Relaxed structures: amorphous SiO2/HfO2 with an oxide layer of 75% La and 25% Gd

Each slab has the added oxide between SiO2 below and HfO2 above. Learned potentials melted, quenched and relaxed it. DFT then relaxed only its middle, for up to 12 steps.

A slab (Gd2Hf24La6O108Si24), relaxed in r2SCAN:
164
Lattice="10.5 0 0 0 10.5 0 0 0 30" pbc="T T F"
O 6.786 10.088 5.494
O 1.712 0.873 5.622
O 9.535 0.22 5.699
O 4.285 0.281 5.687
O 4.627 8.132 5.753
O 3.583 2.873 6.046
O 4.343 5.45 6
O 7.779 2.079 6.053
O 2.183 6.984 6.068
Si 5.308 9.598 6.104
Si 8.001 0.454 6.232
Si 3.167 1.306 6.254
Si 0.483 0.132 6.434
O 9.868 6.897 6.378
Si 3.774 6.914 6.465
O 8.024 4.979 6.645
O 0.832 9.074 6.707
Si 4.42 4.039 6.828
Si 0.841 7.464 6.856
Si 7.532 3.424 6.977
O 5.934 3.531 7.035
Si 8.569 6.41 7.267
O 7.524 7.674 7.509
O 5.565 9.463 7.701
O 7.997 10.326 7.761
O 0.487 0.898 7.88
O 3.092 1.121 7.86
O 3.866 6.94 8.109
O 8.294 2.97 8.328
O 3.903 4.361 8.343
Si 7.041 9.083 8.263
O 1.005 6.893 8.38
Si 1.804 0.98 8.825
O 9.058 6.115 8.778
Si 3.947 5.738 9.216
Si 0.02 6.023 9.414
O 10.399 4.34 9.549
Si 8.983 3.494 9.68
O 5.48 5.583 9.815
O 1.865 10.149 9.772
O 2.281 2.204 9.902
O 7.128 9.013 9.881
O 5.152 2.961 10.442
O 9.389 2.189 10.539
O 7.683 4.161 10.451
O 2.991 5.809 10.519
O 4.113 0.521 10.744
Si 6.078 4.335 10.671
Si 3.665 2.161 10.805
O 0.059 6.623 10.861
O 3.345 8.283 10.879
Si 2.966 9.844 10.939
Si 7.219 8.829 11.501
Si 3.112 6.911 11.756
O 6.889 7.261 11.836
Si 10.033 2.188 12.025
O 0.391 0.832 12.112
O 8.749 9.007 12.096
O 6.016 4.76 12.247
O 3.607 2.432 12.376
O 0.391 3.456 12.397
O 6.277 9.838 12.363
O 2.487 9.942 12.505
O 4.466 6.813 12.646
Gd 10.479 5.515 12.663
Si 5.999 6.292 12.802
O 1.944 6.694 12.847
Gd 5.57 1.508 12.89
O 8.771 2.031 13.093
Si 1.252 0.14 13.264
Si 9.281 8.734 13.602
O 0.255 9.455 13.876
O 9.709 7.203 13.963
O 8.847 4.574 14.162
O 6.662 2.94 14.319
Si 8.318 3.064 14.287
O 6.423 6.556 14.329
O 4.705 0.622 14.591
O 1.565 0.919 14.614
La 5.62 8.983 14.693
O 8.307 9.232 14.791
La 1.668 7.467 15.195
O 3.825 7.735 15.518
O 8.548 2.379 15.77
La 8.397 6.505 15.908
La 3.281 1.901 16.03
La 10.017 0.389 16.136
O 4.625 3.826 16.14
Hf 6.538 3.152 16.413
O 0.74 5.629 16.41
O 6.426 8.068 16.689
O 6.97 5.032 16.772
La 4.865 6.112 16.844
O 0.668 8.717 16.866
O 0.974 1.887 16.963
O 5.519 1.54 17.147
Hf 1.227 5.183 18.229
O 2.797 6.539 18.27
O 8.313 7.277 18.349
O 7.462 2.904 18.406
O 2.483 3.419 18.47
O 7.8 10.356 18.464
O 2.431 0.03 18.553
O 10.428 0.04 18.572
Hf 6.721 8.521 18.586
Hf 1.099 8.821 18.789
Hf 6.343 1.25 18.91
Hf 1.001 1.867 18.92
O 10.362 3.789 18.944
O 5.264 7.33 19.092
O 0.342 6.726 19.156
O 5.315 9.96 19.252
O 4.799 4.945 19.794
O 4.749 1.823 19.995
Hf 8.689 3.325 19.973
Hf 3.629 0.023 20.105
Hf 3.612 3.492 20.143
Hf 3.713 6.65 20.068
Hf 9.099 7.008 20.12
Hf 9.043 10.423 20.117
O 9.993 1.726 20.302
O 10.249 8.798 20.333
O 2.656 8.611 20.397
O 8.143 5.191 20.509
O 7.54 1.555 20.611
O 2.295 1.666 20.594
O 2.322 5.122 20.608
O 7.689 8.616 20.553
O 3.576 3.399 22.225
O 8.827 3.395 22.221
O 3.577 6.898 22.224
O 8.826 6.894 22.222
O 3.576 10.396 22.224
O 8.825 10.394 22.222
O 1.048 3.395 22.42
O 6.298 3.395 22.419
O 1.048 6.897 22.419
O 6.297 6.895 22.417
O 1.048 10.397 22.419
O 6.297 10.395 22.417
Hf 2.16 1.647 22.708
Hf 7.41 1.645 22.704
Hf 2.161 5.148 22.708
Hf 7.411 5.145 22.704
Hf 2.162 8.647 22.707
Hf 7.41 8.646 22.704
Hf 4.825 3.395 23.809
Hf 10.073 3.395 23.808
Hf 4.824 6.894 23.808
Hf 10.073 6.894 23.807
Hf 4.824 10.394 23.809
Hf 10.075 10.394 23.808
O 0.719 1.645 24.232
O 3.527 1.648 24.182
O 5.969 1.645 24.23
O 8.776 1.648 24.179
O 0.717 5.145 24.23
O 5.969 5.144 24.23
O 8.777 5.147 24.18
O 3.527 5.152 24.184
O 0.719 8.646 24.232
O 3.527 8.648 24.183
O 5.97 8.644 24.228
O 8.777 8.646 24.18

A slab (Gd2Hf24La6O108Si24), relaxed in r2SCAN:
164
Lattice="10.5 0 0 0 10.5 0 0 0 29" pbc="T T F"
O 7.659 10.104 5.248
O 9.969 1.146 5.345
O 10.209 9.089 5.258
O 5.078 9.391 5.323
O 5.818 1.536 5.363
O 4.571 6.675 5.439
O 2.568 8.235 5.458
O 1.618 2.688 5.608
Si 6.171 0 5.824
O 4.926 4.071 5.81
O 2.42 5.132 5.849
Si 9.177 10.267 5.778
Si 4.148 8.184 5.912
O 7.561 3.459 5.997
Si 1.2 8.951 5.972
O 1.77 10.483 5.984
Si 0.911 1.338 6.114
Si 6.017 2.934 6.202
Si 4.015 5.354 6.227
Si 1.333 4.062 6.443
O 10.188 4.301 6.45
Si 8.727 3.839 7.087
O 0.701 8.116 7.276
O 9.097 10.41 7.418
O 6.209 0.022 7.454
O 4.386 8.223 7.535
O 0.667 1.459 7.714
O 5.759 2.565 7.773
O 4.184 5.686 7.836
O 8.077 5.046 7.948
O 1.819 3.884 7.964
O 8.884 2.545 8.06
Si 9.695 1.157 8.304
Si 5.887 1.155 8.564
Si 4.749 7.035 8.595
O 6.361 6.863 8.805
Si 0.97 7.788 8.811
O 1.262 6.226 9.051
Si 7.377 5.703 9.295
O 2.214 8.712 9.251
O 4.552 0.749 9.371
Si 1.428 4.609 9.386
O 7.101 1.078 9.68
O 10.264 8.457 9.702
O 9.816 0.659 9.828
O 4.262 7.425 10.086
O 0.095 4.193 10.16
O 6.847 4.513 10.2
O 8.365 6.599 10.286
O 2.693 4.288 10.388
Si 2.966 8.31 10.619
Si 9.89 9.722 10.619
O 8.202 9.363 10.896
Si 4.282 0.534 10.96
Si 7.249 0.306 11.132
La 8.6 3.334 11.115
O 3.42 9.721 11.28
O 3.583 1.888 11.462
Si 8.033 7.603 11.533
O 2.281 7.332 11.643
O 5.734 0.16 11.665
Si 3.159 3.448 11.705
O 0.319 9.962 11.88
O 8.222 1.119 12.064
O 6.577 7.649 12.14
O 4.543 4.187 12.226
O 9.263 7.569 12.539
La 0.569 5.65 12.68
O 2.088 3.581 12.891
La 4.604 6.681 12.865
O 9.566 3.756 13.026
O 6.698 2.929 13.287
Si 0.628 10.213 13.487
Si 5.333 3.663 13.614
O 1.571 0.986 13.701
O 2.432 6.327 14.007
O 1.182 8.788 14.083
O 9.715 10.459 14.239
Gd 8.423 1.926 14.265
O 3.838 8.436 14.324
O 5.58 5.062 14.421
O 4.274 2.75 14.453
O 10.102 6.226 14.72
Si 2.363 7.793 14.69
Hf 2.331 2.487 14.769
La 8.976 8.295 15.005
O 7.071 0.651 15.49
La 5.148 9.825 15.693
O 6.882 8.14 15.795
O 1.413 3.972 15.891
O 8.659 3.467 15.954
Hf 9.969 4.971 16.134
O 2.764 1.22 16.219
O 2.089 7.65 16.253
La 6.6 4.505 16.596
O 8.463 6.137 16.983
O 8.828 9.264 17.506
Gd 7.517 0.78 17.68
O 6.138 2.518 17.695
O 0.491 5.761 17.727
O 5.835 6.364 17.715
O 3.544 9.517 17.729
O 0.814 2.438 17.88
Hf 7.341 7.773 17.854
O 6.156 9.54 17.852
Hf 1.962 4.246 17.961
O 1.027 9.63 17.985
Hf 2.257 0.821 18.116
Hf 2.273 7.907 18.194
O 3.426 3.02 18.324
O 3.128 5.868 18.339
O 9.084 0.815 19.218
O 8.992 4.153 19.181
Hf 10.005 9.428 19.235
Hf 5.054 2.475 19.359
Hf 9.91 5.905 19.421
Hf 4.835 6.215 19.416
O 8.842 7.595 19.352
Hf 4.853 9.6 19.395
O 3.751 0.812 19.475
Hf 10.146 2.49 19.466
O 0.871 7.719 19.743
O 3.676 7.93 19.674
O 6.243 0.793 19.833
O 1.027 4.293 19.832
O 5.734 4.373 19.8
O 6.212 7.81 19.802
O 1.029 0.863 19.902
O 5.014 2.557 21.485
O 10.263 2.554 21.481
O 5.017 6.055 21.484
O 10.268 6.057 21.484
O 5.017 9.558 21.485
O 10.266 9.559 21.484
O 2.292 2.556 21.683
O 7.543 2.555 21.68
O 2.296 6.054 21.682
O 7.545 6.056 21.679
O 2.295 9.556 21.682
O 7.543 9.556 21.688
Hf 1.181 0.805 21.967
Hf 6.431 0.805 21.97
Hf 1.181 4.306 21.968
Hf 6.431 4.305 21.968
Hf 1.183 7.805 21.968
Hf 6.433 7.805 21.969
Hf 3.767 2.555 23.072
Hf 9.018 2.554 23.068
Hf 3.769 6.054 23.071
Hf 9.018 6.054 23.069
Hf 3.769 9.556 23.07
Hf 9.021 9.554 23.072
O 5.065 0.807 23.443
O 10.317 0.806 23.441
O 5.064 4.304 23.441
O 10.314 4.305 23.439
O 5.066 7.804 23.442
O 10.316 7.807 23.44
O 2.623 0.806 23.494
O 7.875 0.807 23.496
O 2.622 4.306 23.497
O 7.873 4.306 23.492
O 2.625 7.806 23.493
O 7.874 7.803 23.495

A slab (Gd2Hf24La6O108Si24), relaxed in r2SCAN:
164
Lattice="10.5 0 0 0 10.5 0 0 0 30" pbc="T T F"
O 7.376 3.233 5.243
O 6.539 0.26 5.651
Si 7.037 1.801 6.028
O 9.09 5.178 6.143
O 6.461 5.6 6.197
Si 7.638 4.477 6.284
O 8.537 1.467 6.556
O 10.352 9.984 6.612
O 4.227 7.091 6.657
O 6.605 8.215 6.715
O 0.634 2.072 6.836
O 5.668 2.308 6.768
O 10.481 7.232 6.871
Si 6.073 9.755 6.867
Si 5.798 6.813 7.026
O 4.453 9.65 7.004
Si 9.944 0.983 7.142
O 2.06 8.692 7.138
O 3.15 3.108 7.233
O 0.946 4.693 7.245
Si 10.15 5.696 7.268
Si 0.469 8.68 7.388
Si 3.575 8.362 7.474
Si 1.544 3.213 7.574
O 7.687 3.846 7.782
Si 4.573 2.698 7.894
O 6.627 10.364 8.283
O 5.784 6.479 8.633
O 9.738 0.863 8.743
O 4.537 1.378 8.85
O 5.279 3.87 8.808
O 9.519 5.755 8.762
O 0.088 8.867 8.97
O 3.736 7.984 9.063
O 1.504 2.949 9.162
Si 6.876 3.673 9.166
Si 5.978 0.838 9.415
O 7.021 2.126 9.617
Si 5.056 7.308 9.826
Si 10.079 10.178 9.789
Si 8.831 5.708 10.241
O 7.563 4.628 10.262
O 6.128 8.39 10.419
O 0.821 0.453 10.54
Si 0.799 2.157 10.476
O 8.334 7.205 10.461
O 8.655 9.807 10.507
O 5.879 0.38 10.929
O 9.862 2.577 10.997
O 4.632 6.265 10.961
Si 7.668 8.554 10.996
O 2.058 2.461 11.52
O 9.689 5.341 11.552
La 3.992 0.87 12.223
La 7.748 1.996 12.185
O 2.682 7.271 12.259
Si 3.847 6.137 12.385
O 3.204 4.641 12.453
O 7.717 8.7 12.592
Si 2.18 3.461 12.833
O 5.527 2.229 13.15
Si 9.779 4.725 13.058
O 0.753 4.075 13.178
Si 2.065 8.356 13.302
O 0.479 8.557 13.335
O 2.793 9.793 13.294
O 9.066 0.457 13.466
O 8.651 3.643 13.539
O 4.777 6.314 13.653
Si 8.03 9.743 13.823
O 2.677 2.368 13.929
O 9.606 5.821 14.249
O 6.594 10.382 14.246
O 2.38 7.576 14.786
La 0.595 0.917 15.002
O 8.537 8.924 15.145
Gd 10.308 7.649 15.241
La 4.857 2.468 15.379
Gd 4.561 5.943 15.743
O 6.168 4.324 15.84
O 0.452 3.422 15.901
La 8.523 4.392 15.955
O 4.083 9.334 15.978
O 3.085 4.301 16.089
Si 2.702 8.567 16.105
O 1.296 9.384 16.216
La 6.346 9.433 16.326
Si 1.869 3.385 16.638
O 9.592 1.26 16.674
O 2.481 1.808 16.705
O 6.07 1.181 16.918
O 9.512 6.454 17.021
O 6.078 7.067 16.995
O 2.873 7.345 17.216
O 1.657 3.462 18.296
Hf 9.447 1.301 18.549
O 7.808 2.523 18.628
O 4.506 2.646 18.649
O 7.899 5.135 18.646
O 7.881 10.42 18.624
O 4.298 0.12 18.745
O 4.419 5.274 18.666
O 0.918 0.561 18.847
Hf 2.749 1.593 18.777
Hf 6.182 6.362 18.81
Hf 6.102 1.373 18.869
O 0.961 5.898 19.035
Hf 9.497 6.541 18.955
Hf 2.892 6.625 19.058
O 7.646 7.584 19.507
O 4.798 7.671 19.552
O 9.98 8.398 19.64
O 9.892 2.923 19.908
O 2.406 8.334 19.977
Hf 7.953 3.848 20.215
Hf 1.015 4.139 20.16
Hf 4.472 3.918 20.258
Hf 8.075 9.335 20.261
Hf 4.251 9.403 20.279
Hf 0.917 9.663 20.264
O 2.65 2.84 20.438
O 6.191 2.739 20.514
O 6.185 10.313 20.616
O 9.601 0.16 20.74
O 6.186 5.274 20.697
O 9.594 5.327 20.712
O 2.798 5.372 20.748
O 2.682 0.203 20.768
O 0.933 4.16 22.37
O 4.427 4.161 22.369
O 7.93 4.165 22.364
O 0.927 9.412 22.367
O 4.436 9.413 22.365
O 7.926 9.414 22.367
O 0.929 1.436 22.567
O 4.432 1.437 22.56
O 7.93 1.441 22.551
O 0.932 6.686 22.562
O 4.43 6.688 22.558
O 7.929 6.689 22.56
Hf 2.679 0.324 22.85
Hf 6.182 0.321 22.849
Hf 6.179 5.573 22.849
Hf 9.68 5.575 22.85
Hf 9.677 0.324 22.851
Hf 2.681 5.571 22.854
Hf 7.93 2.908 23.946
Hf 4.431 8.157 23.95
Hf 0.93 2.909 23.954
Hf 4.432 2.906 23.951
Hf 0.93 8.158 23.95
Hf 7.929 8.158 23.951
O 2.679 4.199 24.328
O 6.178 4.198 24.32
O 9.678 4.201 24.321
O 6.179 9.45 24.325
O 2.68 9.451 24.319
O 9.675 9.451 24.322
O 2.682 1.758 24.377
O 6.184 1.757 24.374
O 9.675 1.76 24.377
O 2.682 7.01 24.378
O 6.178 7.007 24.377
O 9.68 7.009 24.376

A slab (Gd2Hf24La6O108Si24), relaxed in r2SCAN:
164
Lattice="10.5 0 0 0 10.5 0 0 0 29" pbc="T T F"
O 6.931 1.698 5.001
O 6.355 4.455 5.231
O 7.755 9.486 5.225
O 8.863 3.273 5.35
O 6.727 7.056 5.5
Si 7.271 3.165 5.645
O 9.401 7.14 5.588
Si 6.895 0.259 5.803
O 0.881 2.665 5.838
O 5.298 10.439 5.805
O 4.234 6.1 5.915
Si 8.002 7.991 5.887
Si 5.842 5.8 6.046
O 1.516 6.285 6.054
O 3.029 1.208 6.423
O 3.01 3.944 6.445
Si 10.006 3.238 6.487
Si 2.876 5.554 6.639
Si 10.464 6.344 6.594
Si 2.219 2.569 6.757
O 10.113 4.796 6.933
Si 4.367 0.51 7.008
O 7.133 3.147 7.258
O 7.339 0.576 7.361
O 8.03 8.326 7.471
O 6.109 5.636 7.633
O 9.803 2.257 7.806
O 5.075 1.674 7.911
O 10.271 7.116 8.018
O 4.183 9.731 7.97
Si 6.678 1.872 8.128
O 2.779 5.827 8.238
O 1.797 2.549 8.337
Si 8.895 7.682 8.676
O 6.181 7.819 8.897
Si 6.577 6.259 9.029
Si 4.939 8.799 8.994
Si 0.379 2.25 9.072
O 8.177 6.282 9.161
O 3.844 7.782 9.495
O 7.065 1.866 9.691
Si 2.861 6.558 9.729
O 0.277 0.824 9.859
O 5.482 9.972 9.939
O 8.84 8.647 9.966
O 0.341 3.384 10.237
O 5.929 5.569 10.322
O 5.035 3.128 10.641
O 3.37 5.319 10.631
O 1.896 7.433 10.794
Si 4.782 4.668 11.037
Si 6.34 2.24 11.112
Si 0.189 0.422 11.447
Si 5.411 9.906 11.511
Si 8.472 8.873 11.555
Si 0.874 3.269 11.801
O 1.459 9.922 11.758
O 5.533 0.975 11.949
O 9.271 10.258 11.859
Si 2.397 8.576 11.972
O 4.023 9.126 11.954
O 6.824 9.143 11.981
O 2.427 3.024 12.089
O 7.313 2.895 12.15
O 0.173 1.819 12.317
O 8.974 7.689 12.477
O 0.21 4.494 12.621
O 4.897 4.667 12.644
O 2.07 7.822 13.348
Gd 0.08 6.588 13.441
La 3.744 2.205 13.736
La 8.754 3.39 13.949
Si 5.177 5.25 14.118
O 4.964 6.84 14.233
O 4.206 0.077 14.482
O 6.668 4.841 14.582
La 5.961 8.983 14.597
O 9.211 5.634 14.901
O 4.076 4.521 15.086
O 7.673 2.05 15.268
O 2.196 1.488 15.62
O 0.203 3.488 15.638
O 0.871 6.688 15.622
La 3.051 6.849 15.753
O 7.417 7.767 15.767
O 5.138 1.844 15.998
Hf 7.503 5.855 16.103
O 7.008 10.332 16.306
Si 6.715 1.419 16.365
O 4.178 8.797 16.404
Hf 3.723 0.321 16.46
Hf 10.43 5.239 16.625
O 8.516 4.255 16.841
Hf 1.201 2.52 17.019
O 1.963 4.446 17.28
La 4.621 3.661 17.472
O 6.104 5.463 17.48
O 9.199 6.75 17.691
Gd 7.92 8.813 17.734
O 6.835 2.16 17.879
O 5.107 0.124 18.009
O 2.928 1.964 17.988
O 9.967 1.873 18.066
O 2.614 7.347 18.139
O 9.975 9.618 18.127
O 2.533 9.97 18.108
O 6.027 7.841 18.366
Hf 8.529 3.31 18.588
Hf 4.284 8.678 18.643
Hf 1.061 8.687 18.714
O 10.28 4.581 18.771
O 4.532 4.813 19.435
O 7.802 10.282 19.471
O 7.744 4.864 19.631
La 2.374 5.371 19.649
Hf 6.035 6.179 19.572
Hf 9.73 0.601 19.699
Hf 6.036 0.79 19.7
Hf 9.325 6.164 19.696
Hf 2.737 0.888 19.76
O 0.654 7.194 20.042
O 7.858 7.406 20.148
O 0.998 10.001 20.145
O 1.025 2.052 20.179
O 4.453 2.09 20.153
O 8.082 2.13 20.186
O 4.374 7.302 20.193
O 4.351 10.004 20.186
O 2.646 0.918 21.813
O 6.148 0.919 21.813
O 9.644 0.913 21.81
O 2.64 6.167 21.811
O 6.147 6.169 21.808
O 9.649 6.162 21.809
O 2.647 3.443 22.002
O 6.146 3.445 21.999
O 9.646 3.438 22.005
O 2.646 8.693 22.003
O 6.146 8.695 22
O 9.648 8.69 22.002
Hf 0.896 2.325 22.294
Hf 4.396 2.328 22.294
Hf 7.895 2.325 22.295
Hf 0.895 7.573 22.295
Hf 4.394 7.579 22.292
Hf 7.895 7.577 22.29
Hf 2.646 4.911 23.393
Hf 6.146 4.912 23.39
Hf 9.646 4.91 23.393
Hf 2.646 10.16 23.395
Hf 6.147 10.162 23.393
Hf 9.646 10.159 23.393
O 0.894 0.95 23.765
O 4.396 0.953 23.765
O 7.896 0.952 23.769
O 0.897 3.76 23.82
O 4.396 3.762 23.82
O 7.893 3.763 23.82
O 0.893 6.201 23.77
O 4.394 6.203 23.761
O 7.895 6.204 23.761
O 0.896 9.009 23.821
O 4.397 9.011 23.821
O 7.895 9.011 23.817

A slab (Gd2Hf24La6O108Si24), relaxed in r2SCAN:
164
Lattice="10.5 0 0 0 10.5 0 0 0 30" pbc="T T F"
O 0.493 5.216 5.393
O 2.573 7.153 5.58
O 10.473 7.84 5.835
O 10.097 2.412 5.996
Si 1.056 6.641 6.018
O 5.292 7.533 6.1
O 3.752 9.564 6.133
O 7.954 8.522 6.246
Si 0.107 3.94 6.385
Si 3.743 7.962 6.433
O 7.368 5.939 6.46
O 5.491 1.182 6.599
Si 6.806 7.455 6.716
O 10.063 10.273 6.723
Si 9.496 8.738 6.788
O 2.925 1.389 6.872
Si 4.159 0.345 7.025
O 8.011 1.134 7.133
Si 9.605 1.288 7.104
O 1.523 3.655 7.089
O 6.892 3.44 7.253
O 9.396 4.462 7.322
Si 6.64 1.864 7.53
Si 7.82 4.749 7.486
O 1.114 6.364 7.61
Si 2.595 2.684 7.762
O 3.295 7.754 7.997
O 3.906 3.559 8.081
O 6.683 7.696 8.328
O 9.544 8.254 8.349
O 5.128 5.672 8.549
O 10.08 1.79 8.598
O 4.412 10.347 8.561
Si 2.109 6.927 8.742
O 7.615 5.301 9.004
O 6.284 1.548 9.095
O 2.072 2.208 9.198
Si 4.027 4.717 9.202
Si 6.416 6.373 9.212
O 2.717 5.605 9.48
Si 5.294 0.456 9.782
Si 0.605 1.869 9.848
O 1.173 7.701 9.799
Si 10.033 7.763 9.843
O 0.404 0.342 10.398
O 9.354 6.379 10.384
O 4.724 4.311 10.645
O 6.175 9.831 10.57
O 6.672 6.77 10.759
O 4.361 1.155 10.919
O 0.369 2.826 11.099
O 9.646 8.759 11.06
Si 8.047 5.984 11.305
O 7.412 4.48 11.5
Si 9.875 10.295 11.535
O 8.322 0.344 11.73
Si 5.801 4.306 11.899
Si 6.918 10.053 12.01
Si 4.772 1.505 12.466
O 5.743 2.799 12.512
O 8.456 6.469 12.801
O 0.131 0.103 12.923
O 5.833 0.346 12.948
O 7.172 8.734 12.882
La 1.2 2.408 13.177
O 5.532 5.228 13.181
O 3.502 1.645 13.436
Si 8.05 7.713 13.761
O 1.271 6.889 14.119
La 1.244 9.098 14.401
O 9.266 8.454 14.52
O 0.862 4.21 14.678
O 7.151 7.054 14.954
O 1.242 0.951 15.105
La 6.66 4.599 15.055
Si 1.384 5.684 15.138
O 3.528 9.546 15.357
O 8.61 3.142 15.542
O 2.964 5.705 15.635
La 5.219 8.174 15.926
La 3.327 1.219 15.96
O 4.489 3.478 16.042
La 9.656 0.847 16.355
O 0.423 5.926 16.528
Gd 9.099 7.679 16.643
Si 3.916 4.864 16.655
O 7.058 9.325 16.747
Hf 9.692 4.164 16.822
O 5.262 5.832 16.806
O 0.348 9.319 16.755
O 0.533 2.595 16.978
O 8.145 5.591 17.037
O 3.024 4.709 18.025
O 2.527 0.641 18.204
O 8.624 3.359 18.375
O 2.579 7.792 18.371
O 5.349 7.912 18.415
O 7.977 0.721 18.522
O 5.404 0.786 18.508
Hf 6.628 6.081 18.614
O 0.012 7.602 18.65
O 7.888 7.762 18.601
O 0.051 0.652 18.674
O 6.003 4.127 18.658
Hf 1.322 9.403 18.707
Hf 1.267 2.287 18.834
O 0.439 4.305 18.79
Hf 6.736 9.535 18.77
Hf 1.47 6.106 18.883
Hf 6.825 2.36 19.073
Hf 4.04 0.715 20.03
O 2.903 2.427 19.984
Gd 4.176 4.265 20.031
O 8.168 5.747 20.006
Hf 4.027 7.818 20.028
Hf 9.233 0.636 20.213
Hf 9.377 4.131 20.157
Hf 9.226 7.628 20.187
O 2.866 9.534 20.182
O 2.845 6.131 20.294
O 5.495 6.197 20.386
O 8.126 9.445 20.353
O 0.172 9.4 20.516
O 5.406 9.493 20.509
O 5.45 2.322 20.594
O 0.18 2.395 20.566
O 8.118 2.408 20.592
O 0.155 5.997 20.61
O 4.281 0.712 22.236
O 9.532 0.709 22.232
O 4.281 4.216 22.238
O 9.533 4.21 22.228
O 4.281 7.712 22.238
O 9.53 7.71 22.229
O 1.561 0.708 22.435
O 6.811 0.708 22.422
O 1.562 4.207 22.432
O 6.812 4.208 22.423
O 1.562 7.71 22.433
O 6.808 7.706 22.43
Hf 0.449 2.458 22.717
Hf 5.696 2.458 22.713
Hf 0.449 5.958 22.714
Hf 5.694 5.956 22.721
Hf 0.448 9.458 22.717
Hf 5.696 9.458 22.716
Hf 3.035 0.708 23.823
Hf 8.282 0.706 23.814
Hf 3.034 4.208 23.824
Hf 8.284 4.206 23.813
Hf 3.034 7.708 23.825
Hf 8.285 7.705 23.815
O 1.889 2.459 24.249
O 4.331 2.462 24.19
O 7.138 2.456 24.237
O 9.58 2.461 24.188
O 1.888 5.959 24.244
O 4.331 5.959 24.2
O 7.139 5.954 24.243
O 9.58 5.956 24.185
O 1.89 9.459 24.248
O 4.333 9.461 24.194
O 7.14 9.459 24.238
O 9.581 9.455 24.188

A slab (Gd2Hf24La6O108Si24), relaxed in r2SCAN:
164
Lattice="10.5 0 0 0 10.5 0 0 0 29" pbc="T T F"
O 1.396 0.926 5.003
O 4.021 1.155 5.045
O 2.792 8.955 5.05
O 6.609 2.054 5.199
O 0.823 3.657 5.309
Si 2.76 0.124 5.463
O 9.337 1.757 5.451
O 4.261 6.503 5.5
O 4.731 3.863 5.573
Si 0.438 2.083 5.693
Si 5.057 2.26 5.731
O 1.676 6.366 5.898
Si 2.963 7.455 5.881
O 9.622 5.495 6.11
Si 7.914 2.068 6.204
Si 0.707 5.04 6.247
Si 5.08 5.308 6.298
O 6.716 5.609 6.311
O 8.079 3.522 6.908
Si 8.201 5.135 6.88
O 2.84 0.066 7.083
O 0.707 1.94 7.275
O 5.08 1.998 7.344
O 7.493 1.018 7.394
O 3.342 8.028 7.358
O 5.368 9.921 7.657
O 1.086 4.467 7.759
O 4.499 5.243 7.828
Si 3.788 9.513 7.851
Si 6.01 0.874 8.073
O 8.447 5.785 8.337
Si 0.792 3.009 8.478
Si 4.481 5.422 9.432
O 9.059 7.968 9.482
O 3.905 9.238 9.492
O 5.764 1.356 9.604
O 1.988 3.41 9.553
O 0.42 5.997 9.588
Si 9.325 6.367 9.574
O 10.177 2.713 9.66
O 5.226 6.837 9.672
O 5.149 4.058 9.999
O 6.596 9.009 10.016
O 3.009 5.66 10.134
Si 1.566 4.957 10.16
Si 5.105 8.364 10.222
Si 8.177 8.93 10.483
Si 5.406 2.585 10.636
O 8.717 5.66 10.921
O 8.805 10.258 11.049
Si 0.175 2.876 11.25
O 6.744 2.7 11.509
O 0.799 4.401 11.531
O 4.098 2.201 11.551
O 1.365 1.931 11.827
O 8.194 7.98 11.842
O 4.771 8.242 11.829
O 6.404 6.129 12.147
O 9.372 2.733 12.209
Si 8.002 6.399 12.176
Si 2.844 1.825 12.514
O 0.793 8.802 12.476
Si 7.784 2.436 12.692
O 2.973 0.223 12.831
Si 5.514 7.249 12.925
O 7.595 0.969 13.382
Si 1.798 9.606 13.396
La 9.197 9.609 13.352
O 8.611 6.189 13.633
O 6.486 8.263 13.803
O 2.927 2.69 13.925
O 7.594 3.514 13.877
O 4.618 6.546 14.033
O 0.769 0.06 14.237
Gd 9.761 4.407 14.274
O 2.833 8.766 14.328
La 4.845 9.856 14.445
O 0.881 5.703 15.287
O 4.712 1.511 15.447
O 9.636 2.6 15.391
Si 3.725 2.824 15.419
La 7.367 1.869 15.661
La 6.897 6.675 15.749
La 3.046 6.77 15.724
O 4.63 4.122 15.781
O 8.76 7.995 15.988
O 8.748 0.085 16.114
La 0.611 1.212 16.148
O 8.791 5.154 16.292
O 5.076 8.457 16.252
Hf 10.244 6.77 16.529
O 1.28 8.129 16.526
O 2.512 2.827 16.585
Hf 8.533 9.415 17.717
O 7.115 2.749 17.838
O 6.658 0.037 17.892
O 3.155 5.158 17.989
O 6.866 5.371 18.029
O 3.251 10.282 18.04
O 10.309 2.813 18.07
Gd 5.153 3.952 18.055
O 0.039 5.423 18.134
O 3.344 7.773 18.104
O 6.992 8.012 18.068
O 0.079 10.486 18.069
Hf 8.633 4.053 18.232
Hf 5.103 8.979 18.247
Hf 1.556 3.932 18.343
O 10.034 8.015 18.276
Hf 1.606 8.92 18.398
O 4.952 2.174 19.337
O 1.83 2.246 19.413
Hf 6.858 1.239 19.503
Hf 10.272 1.255 19.62
Hf 3.359 6.383 19.642
Hf 3.376 0.94 19.66
Hf 6.866 6.599 19.674
O 8.585 10.383 19.747
O 8.567 2.385 19.8
Hf 10.165 6.65 19.796
O 1.554 7.5 19.843
O 5.103 7.582 19.77
O 5.028 5.059 20.048
O 8.643 5.052 19.976
O 5.11 10.23 20.048
O 1.667 4.902 20.104
O 1.595 10.239 20.121
O 8.493 7.565 20.238
O 3.34 0.874 21.722
O 6.83 0.875 21.723
O 10.331 0.874 21.72
O 3.339 6.123 21.721
O 6.833 6.125 21.721
O 10.335 6.126 21.72
O 3.337 3.593 21.911
O 6.839 3.595 21.913
O 10.335 3.595 21.909
O 3.334 8.845 21.92
O 6.829 8.844 21.922
O 10.331 8.846 21.923
Hf 1.587 4.708 22.198
Hf 5.087 4.711 22.198
Hf 8.586 4.709 22.199
Hf 1.582 9.957 22.204
Hf 5.082 9.961 22.209
Hf 8.579 9.958 22.206
Hf 3.335 2.122 23.305
Hf 6.835 2.123 23.307
Hf 10.333 2.122 23.303
Hf 3.333 7.369 23.309
Hf 6.829 7.369 23.31
Hf 10.331 7.368 23.309
O 1.583 0.823 23.676
O 5.083 0.826 23.686
O 8.58 0.823 23.679
O 1.584 3.264 23.723
O 5.085 3.269 23.724
O 8.587 3.267 23.729
O 1.582 6.069 23.676
O 5.084 6.071 23.68
O 8.583 6.071 23.678
O 1.583 8.512 23.732
O 5.08 8.516 23.738
O 8.579 8.513 23.734
